Relaxed structures: Pmn21 Cu2ZnSiS4(010) on P63/mmc LaSeF(0001)

2 cells of Cu2ZnSiS4(010) on 6 of LaSeF(0001), with [100] along [01-10]; the film is strained by +3.4% and +0.0% in the plane and −1.1% along its normal. The learned potential PET-MAD placed the film on the substrate, for up to three pairs of terminations. DFT then relaxed up to 6 Å on each side of the interface, with the rest of the substrate held and the rest of the film rigid, and the same atoms of each slab alone.

The interface (24 Cu, 30 F, 30 La, 48 S, 30 Se, 12 Si and 12 Zn atoms), relaxed in r2SCAN+rVV10:
186
Lattice="-6.308 -3.642 0 6.308 -10.9259 0 0 0 53.76" pbc="T T F"
F 0.569 -11.816 6.616
F -1.533 -8.174 6.616
F -3.636 -4.532 6.616
La -0.212 -9.84 7.724
La -2.314 -6.198 7.724
La -4.417 -2.556 7.724
Se 2.068 -10.947 9.322
Se -0.035 -7.305 9.322
Se -2.137 -3.663 9.322
Se 4.205 -7.284 9.399
Se 2.102 -3.642 9.399
Se -0.001 0 9.399
La -0.004 -12.146 11.415
F 0.03 -9.697 11.432
F 4.189 -9.725 11.395
La -2.107 -8.504 11.415
La 2.117 -8.495 11.393
F -2.073 -6.056 11.432
F 2.086 -6.083 11.395
La -4.209 -4.863 11.415
La 0.014 -4.853 11.393
F -4.175 -2.413 11.432
F -0.017 -2.442 11.395
La -2.089 -1.211 11.393
Se 2.103 -10.926 13.463
Se 0 -7.284 13.463
Se 4.205 -7.284 13.463
Se -2.103 -3.642 13.463
Se 2.103 -3.642 13.463
Se 0 0 13.463
F 0 -12.14 15.511
La 0 -9.712 15.511
La 4.205 -9.712 15.511
F -2.103 -8.498 15.511
F 2.103 -8.498 15.511
La -2.103 -6.07 15.511
La 2.103 -6.07 15.511
F -4.205 -4.856 15.511
F 0 -4.856 15.511
La -4.205 -2.428 15.511
La 0 -2.428 15.511
F -2.103 -1.214 15.511
Se 2.103 -10.926 17.559
Se 0 -7.284 17.559
Se 4.205 -7.284 17.559
Se -2.103 -3.642 17.559
Se 2.103 -3.642 17.559
Se 0 0 17.559
La 0 -12.14 19.608
F 0 -9.712 19.608
F 4.205 -9.712 19.608
La -2.103 -8.498 19.608
La 2.103 -8.498 19.608
F -2.103 -6.07 19.608
F 2.103 -6.07 19.608
La -4.205 -4.856 19.608
La 0 -4.856 19.608
F -4.205 -2.428 19.608
F 0 -2.428 19.608
La -2.103 -1.214 19.608
Se 2.103 -10.926 21.656
Se 0 -7.284 21.656
Se 4.205 -7.284 21.656
Se -2.103 -3.642 21.656
Se 2.103 -3.642 21.656
Se 0 0 21.656
F -0.024 -12.156 23.721
La 0.028 -9.708 23.689
La 4.199 -9.726 23.707
F 2.135 -8.491 23.703
La -2.086 -6.054 23.695
La 2.094 -6.076 23.684
F -4.231 -4.876 23.721
F 0.018 -4.837 23.71
La -4.192 -2.422 23.715
La -0.014 -2.432 23.711
F -2.081 -1.205 23.726
F -2.125 -8.512 23.751
Se 2.114 -10.924 25.746
Se 0.052 -7.27 25.692
Se 4.217 -7.303 25.806
Se -6.279 -3.629 25.817
Se -2.11 -3.636 25.75
Se 2.091 -3.639 25.815
La -1.869 -8.382 27.32
La 0.153 -12.005 27.386
La -4.012 -4.802 27.398
F -2.37 -6.322 28.303
F -0.48 -9.893 28.455
F -4.97 -2.891 28.651
S 2.202 -10.251 30.222
S -0.955 -4.715 30.236
S -1.099 -12.207 30.321
S -4.303 -6.646 30.297
Cu 0.166 -14.012 30.608
Cu 3.25 -12.101 30.817
Cu 0.053 -6.605 30.786
Cu -3.175 -8.475 30.851
S 2.248 -6.866 31.154
S -0.871 -1.342 31.192
Si 3.321 -8.788 31.294
Si 0.149 -3.264 31.334
Zn 0.188 -10.552 31.377
Zn -2.92 -5.097 31.446
S -1.018 -8.462 31.455
S -4.105 -3.015 31.535
Zn 4.893 -11.389 33.313
S 3.679 -9.347 33.337
Zn 1.726 -5.95 33.3
S 0.536 -3.886 33.356
Si 1.761 -13.255 33.506
S 0.662 -11.391 33.539
Si -1.404 -7.801 33.48
S -2.484 -5.934 33.575
Cu -1.452 -11.368 34.458
Cu 1.692 -9.549 34.46
S -2.529 -9.339 34.49
S 0.489 -7.597 34.492
Cu -4.615 -5.895 34.469
Cu -1.455 -4.065 34.469
S -5.68 -3.866 34.509
S -2.654 -2.113 34.518
Cu 0.147 -14.092 36.647
Cu 3.283 -12.273 36.644
S -1.103 -12.155 36.607
S 2.206 -10.24 36.605
Cu -3.007 -8.629 36.647
Cu 0.129 -6.81 36.644
S -4.257 -6.692 36.607
S -0.948 -4.777 36.605
Si 3.32 -8.707 37.637
S 2.244 -6.83 37.563
Si 0.166 -3.244 37.637
S -0.91 -1.368 37.563
Zn 0.161 -10.507 37.758
S -1.023 -8.441 37.781
Zn -2.994 -5.044 37.758
S -4.177 -2.978 37.781
S 3.707 -9.351 39.639
S 0.553 -3.888 39.639
Zn 4.891 -11.418 39.667
Zn 1.737 -5.955 39.667
Si 1.744 -13.261 39.784
Si -1.41 -7.798 39.784
S 0.669 -11.385 39.86
S -2.485 -5.922 39.86
Cu -1.446 -11.363 40.779
Cu 1.722 -9.536 40.775
S -2.523 -9.33 40.817
S 0.473 -7.601 40.816
Cu -4.6 -5.9 40.779
Cu -1.432 -4.073 40.775
S -5.677 -3.868 40.817
S -2.681 -2.139 40.816
S -1.093 -12.146 42.919
S 2.199 -10.244 42.917
S -4.247 -6.683 42.919
S -0.955 -4.781 42.917
Cu 0.135 -14.089 42.958
Cu 3.269 -12.279 42.958
Cu -3.019 -8.626 42.958
Cu 0.115 -6.816 42.958
Si 3.318 -8.701 43.927
S 2.239 -6.832 43.855
Si 0.164 -3.238 43.927
S -0.915 -1.369 43.855
Zn 0.149 -10.494 44.097
S -1.04 -8.433 44.089
Zn -3.005 -5.031 44.097
S -4.194 -2.97 44.089
S 3.71 -9.379 45.925
S 0.556 -3.916 45.925
Zn 4.919 -11.477 46.002
Zn 1.765 -6.014 46.002
Si 1.761 -13.289 46.131
Si -1.393 -7.826 46.131
S 0.671 -11.397 46.237
S -2.483 -5.934 46.237
Cu -1.531 -11.148 46.53
Cu 1.558 -9.366 46.537
Cu -4.685 -5.685 46.53
Cu -1.596 -3.903 46.537
S -2.538 -9.294 47.177
S 0.453 -7.569 47.177
S -5.692 -3.832 47.177
S -2.701 -2.106 47.177

The strained slab of Pmn21 Cu2ZnSiS4(010) alone (24 Cu, 48 S, 12 Si and 12 Zn atoms), relaxed in r2SCAN+rVV10:
96
Lattice="-6.308 -3.642 0 6.308 -10.9259 0 0 0 30.24" pbc="T T F"
S -1.094 -12.137 6.657
S 2.217 -10.226 6.656
S -4.248 -6.674 6.657
S -0.937 -4.763 6.656
Cu 0.014 -13.947 7.271
Cu 3.231 -12.09 7.269
Cu -3.141 -8.484 7.271
Cu 0.076 -6.627 7.269
S 2.271 -6.858 7.6
S -0.883 -1.395 7.6
Si 3.369 -8.759 7.707
Si 0.214 -3.296 7.707
Zn 0.215 -10.581 7.833
Zn -2.939 -5.118 7.833
S -0.993 -8.488 7.894
S -4.147 -3.025 7.894
Zn 4.902 -11.414 9.731
S 3.712 -9.355 9.747
Zn 1.748 -5.951 9.731
S 0.558 -3.892 9.747
Si 1.769 -13.272 9.901
Si -1.385 -7.809 9.901
S 0.687 -11.402 9.976
S -2.467 -5.939 9.975
Cu -1.438 -11.376 10.876
Cu 1.727 -9.547 10.872
S -2.508 -9.348 10.914
S 0.509 -7.605 10.913
Cu -4.592 -5.913 10.876
Cu -1.427 -4.084 10.872
S -5.662 -3.885 10.914
S -2.646 -2.142 10.913
S -1.082 -12.172 13.017
S 2.226 -10.257 13.015
S -4.236 -6.71 13.017
S -0.928 -4.794 13.015
Cu 0.168 -14.109 13.057
Cu 3.304 -12.29 13.054
Cu -2.986 -8.646 13.057
Cu 0.15 -6.827 13.054
Si 3.341 -8.724 14.047
S 2.265 -6.848 13.973
Si 0.187 -3.261 14.047
S -0.89 -1.385 13.973
Zn 0.181 -10.524 14.168
S -1.002 -8.458 14.191
Zn -2.973 -5.061 14.168
S -4.156 -2.995 14.191
S 3.728 -9.368 16.049
S 0.574 -3.905 16.049
Zn 4.912 -11.435 16.077
Zn 1.758 -5.972 16.077
Si 1.764 -13.278 16.194
Si -1.39 -7.815 16.194
S 0.69 -11.402 16.27
S -2.464 -5.939 16.27
Cu -1.425 -11.38 17.189
Cu 1.743 -9.553 17.185
S -2.502 -9.348 17.227
S 0.493 -7.619 17.226
Cu -4.579 -5.917 17.189
Cu -1.411 -4.09 17.185
S -5.656 -3.885 17.227
S -2.661 -2.156 17.226
S -1.072 -12.163 19.329
S 2.219 -10.261 19.327
S -4.226 -6.7 19.329
S -0.935 -4.798 19.327
Cu 0.156 -14.106 19.368
Cu 3.29 -12.296 19.368
Cu -2.998 -8.643 19.368
Cu 0.136 -6.833 19.368
Si 3.339 -8.718 20.337
S 2.26 -6.849 20.265
Si 0.185 -3.256 20.337
S -0.894 -1.386 20.265
Zn 0.169 -10.511 20.507
S -1.019 -8.45 20.499
Zn -2.985 -5.048 20.507
S -4.173 -2.987 20.499
S 3.731 -9.396 22.335
S 0.577 -3.933 22.335
Zn 4.939 -11.494 22.412
Zn 1.785 -6.032 22.412
Si 1.782 -13.306 22.541
Si -1.372 -7.843 22.541
S 0.692 -11.414 22.647
S -2.462 -5.951 22.647
Cu -1.51 -11.165 22.94
Cu 1.579 -9.383 22.946
Cu -4.664 -5.702 22.94
Cu -1.575 -3.92 22.946
S -2.518 -9.312 23.587
S 0.473 -7.586 23.587
S -5.672 -3.849 23.587
S -2.681 -2.123 23.587

The interface (24 Cu, 30 F, 30 La, 48 S, 30 Se, 12 Si and 12 Zn atoms), relaxed in r2SCAN+rVV10:
186
Lattice="-6.308 -3.642 0 6.308 -10.9259 0 0 0 53.76" pbc="T T F"
Se -1.974 -10.852 7.439
Se -4.077 -7.21 7.439
Se -6.18 -3.568 7.439
F 1.833 -8.653 8.725
F -0.27 -5.011 8.725
F -2.372 -1.369 8.725
La 4.299 -9.659 9.024
La 2.196 -6.018 9.024
La 0.093 -2.376 9.024
F 0.099 -12.086 9.363
F -2.004 -8.444 9.363
F -4.106 -4.803 9.363
La -0.099 -9.772 9.467
La -2.202 -6.13 9.467
La -4.304 -2.488 9.467
Se 2.168 -10.886 11.3
Se 4.134 -7.325 11.335
Se 0.065 -7.244 11.3
Se 2.031 -3.683 11.335
Se -2.038 -3.602 11.3
Se -0.072 -0.041 11.335
La 0 -12.14 13.367
F 0 -9.712 13.367
F 4.205 -9.712 13.367
La -2.103 -8.498 13.367
La 2.103 -8.498 13.367
F -2.103 -6.07 13.367
F 2.103 -6.07 13.367
La -4.205 -4.856 13.367
La 0 -4.856 13.367
F -4.205 -2.428 13.367
F 0 -2.428 13.367
La -2.103 -1.214 13.367
Se 2.103 -10.926 15.415
Se 0 -7.284 15.415
Se 4.205 -7.284 15.415
Se -2.103 -3.642 15.415
Se 2.103 -3.642 15.415
Se 0 0 15.415
F 0 -12.14 17.464
La 0 -9.712 17.464
La 4.205 -9.712 17.464
F -2.103 -8.498 17.464
F 2.103 -8.498 17.464
La -2.103 -6.07 17.464
La 2.103 -6.07 17.464
F -4.205 -4.856 17.464
F 0 -4.856 17.464
La -4.205 -2.428 17.464
La 0 -2.428 17.464
F -2.103 -1.214 17.464
Se 2.103 -10.926 19.512
Se 0 -7.284 19.512
Se 4.205 -7.284 19.512
Se -2.103 -3.642 19.512
Se 2.103 -3.642 19.512
Se 0 0 19.512
La 0 -12.14 21.56
F 0 -9.712 21.56
F 4.205 -9.712 21.56
La -2.103 -8.498 21.56
La 2.103 -8.498 21.56
F -2.103 -6.07 21.56
F 2.103 -6.07 21.56
La -4.205 -4.856 21.56
La 0 -4.856 21.56
F -4.205 -2.428 21.56
F 0 -2.428 21.56
La -2.103 -1.214 21.56
Se 2.076 -11.007 23.538
Se -2.012 -10.848 23.573
Se -0.113 -7.245 23.6
Se -4.165 -7.255 23.681
Se -2.169 -3.695 23.666
Se -6.201 -3.625 23.662
F 2.222 -8.405 25.261
La 4.156 -9.729 25.414
La 2.024 -6.107 25.487
La -0.09 -2.498 25.528
F 4.335 -12.062 25.648
La 0.087 -9.674 25.591
F 0.081 -4.824 25.835
La 2.16 -13.224 25.901
F -0.219 -12.224 26.093
La -2.023 -6.09 26.117
F -2.32 -8.644 26.171
F -4.433 -5.116 26.27
Se 2.189 -10.638 27.25
Se 0.324 -7.466 27.431
Se -2.064 -3.512 27.577
S 4.644 -10.487 29.405
S -2 -6.872 29.382
S 1.448 -4.979 29.374
S 1.31 -12.566 29.501
Cu -0.585 -8.671 29.515
Cu -3.631 -3.425 29.49
Cu 2.544 -6.869 29.929
Cu -0.678 -1.454 29.973
S -1.545 -10.685 30.241
S -4.8 -5.197 30.353
Si -0.549 -12.669 30.491
Zn 2.576 -10.845 30.489
Si -3.806 -7.122 30.486
Zn -0.589 -5.343 30.517
S 1.421 -8.714 30.62
S -1.733 -3.262 30.757
Zn -2.17 -9.828 32.386
S -0.265 -13.207 32.545
S -3.384 -7.767 32.483
Zn -5.364 -4.323 32.49
Si 0.992 -8.041 32.614
S 3.046 -11.624 32.685
S -0.106 -6.171 32.655
Si -2.171 -2.568 32.714
Cu 0.942 -11.577 33.622
Cu 4.037 -9.772 33.63
S -0.151 -9.558 33.634
S 2.877 -7.799 33.637
Cu -2.216 -6.138 33.613
Cu 0.925 -4.327 33.61
S -3.311 -4.115 33.681
S -0.263 -2.355 33.691
S 1.279 -12.385 35.763
S 4.588 -10.469 35.761
Cu -0.625 -8.858 35.803
Cu 2.511 -7.04 35.799
S -1.875 -6.922 35.763
S 1.434 -5.006 35.761
Cu -3.779 -3.396 35.803
Cu -0.643 -1.577 35.799
S -1.682 -10.702 36.719
S -4.836 -5.239 36.719
Si -0.606 -12.579 36.793
Si -3.76 -7.116 36.793
Zn 2.542 -10.736 36.914
S 1.359 -8.67 36.937
Zn -0.612 -5.273 36.914
S -1.795 -3.208 36.937
S -0.219 -13.222 38.795
Zn -2.189 -9.826 38.823
S -3.373 -7.759 38.795
Zn -5.343 -4.363 38.823
Si 0.972 -8.027 38.94
Si -2.183 -2.564 38.94
S 3.051 -11.614 39.016
S -0.103 -6.151 39.016
Cu 0.936 -11.592 39.934
Cu 4.104 -9.765 39.931
Cu -2.218 -6.129 39.934
Cu 0.95 -4.303 39.931
S -0.141 -9.56 39.973
S 2.855 -7.831 39.971
S -3.295 -4.097 39.973
S -0.299 -2.368 39.971
S 1.289 -12.376 42.074
S 4.581 -10.473 42.073
Cu -0.637 -8.855 42.114
Cu 2.497 -7.045 42.114
S -1.865 -6.913 42.074
S 1.427 -5.011 42.073
Cu -3.791 -3.393 42.114
Cu -0.657 -1.583 42.114
S -1.687 -10.703 43.01
S -4.841 -5.24 43.01
Si -0.608 -12.573 43.082
Si -3.762 -7.11 43.082
S 1.342 -8.663 43.245
S -1.812 -3.2 43.245
Zn 2.531 -10.723 43.253
Zn -0.623 -5.26 43.253
S -0.216 -13.25 45.081
S -3.37 -7.787 45.081
Zn -2.162 -9.886 45.158
Zn -5.316 -4.423 45.158
Si 0.989 -8.055 45.286
Si -2.165 -2.592 45.286
S 3.053 -11.627 45.392
S -0.101 -6.163 45.392
Cu 0.851 -11.377 45.685
Cu 3.94 -9.595 45.692
Cu -2.303 -5.914 45.685
Cu 0.786 -4.132 45.692
S -0.157 -9.524 46.333
S 2.835 -7.799 46.333
S -3.311 -4.061 46.333
S -0.319 -2.336 46.333
